Computed properties of Nb5RuGe2 (P-4m2)

This crystal was modelled from V5RuGe2 (P-4m2; itself a constructed crystal) by replacing V by Nb.

The geometry is from r2SCAN (our DFT code, 500 eV cutoff) under symmetry constraints. Values from the hybrid HSE06 (our DFT code), PBEsol (our DFT code) and the machine-learned potential MACE-MPA-0 follow a separate relaxation.

Computing times, on virtual CPUs of a shared AMD EPYC server
Method | k-points | One run
r2SCAN (our DFT code) | 7×7×7 | 54 s on 1 CPU
PBEsol (our DFT code) | 7×7×7 | 31 s on 1 CPU
OFR2 (VASP) | 7×7×7 | not given
r2SCAN+D3(BJ)-ATM (our DFT code) | 7×7×7 | 38 s on 1 CPU
HSE06 (our DFT code) | 6×6×6 | 84 s on 4 CPUs
MACE-MPA-0 | n/a | under 1 s on 1 CPU
One run is the wall time to compute the 8-atom cell from scratch, at fixed geometry with those k-points, plus any analysis of its bands, orbitals and charges, which differs between methods.

HSE06 tends to make a metal's bands too wide and its moments too large, so a GGA is often nearer to measurement. The density of states is a broadened average over interpolated bands, and can be 20% or more from the value at the Fermi level itself.

data_Nb5RuGe2
_symmetry_space_group_name_H-M 'P-4m2'
_symmetry_Int_Tables_number 115
_cell_length_a 5.082
_cell_length_b 5.082
_cell_length_c 5.054
_cell_angle_alpha 90
_cell_angle_beta 90
_cell_angle_gamma 90
loop_
_atom_site_label
_atom_site_fract_x
_atom_site_fract_y
_atom_site_fract_z
Nb1 0 0 0
Nb2 0.25 0.5 0.2519
Ge1 0.5 0 0.2449
Ru1 0 0 0.5

At 0 K, PBEsol finds no imaginary vibration at the zone centre.

Property | r2SCAN | HSE06 | PBEsol | MACE-MPA-0
Formation energy (eV/atom) | −0.418 | −0.502 | −0.417 | −0.317
Volume per atom (Å³) | 16.32 | 16.09 | 15.97 | 16.50
Bulk modulus (GPa) | n/a | n/a | 206 | 198
Density of states at E_F (states/eV per atom) | 0.44 | 0.32 | 0.46 | n/a
Shear modulus (GPa) | n/a | n/a | 105 | 72
Debye temperature from elasticity (K) | n/a | n/a | 444 | 372
Highest phonon at Γ (cm⁻¹) | n/a | n/a | 304 | 244

It has no band gap in r2SCAN, and the states at the Fermi level are mainly Nb d. It has none in HSE06 either.